Relaxed crystal structures

FeF3 (R3), relaxed in r2SCAN+U:
{"group": "R3", "cell": {"a": 4.941, "c": 34.822}, "sites": [["Fe", "3a", 0, 0, 0], ["Fe", "3a", 0, 0, 0.7351], ["Fe", "3a", 0, 0, 0.4703], ["Fe", "3a", 0, 0, 0.2026], ["Fe", "3a", 0, 0, 0.6014], ["F", "9b", 0.3355, 0.2822, 0.0335], ["F", "9b", -0.0045, 0.606, 0.1038], ["F", "9b", 0.6701, 0.7055, 0.1693], ["F", "9b", 0.6681, 0.966, 0.2355], ["F", "9b", -0.0029, 0.3652, 0.3002]]}
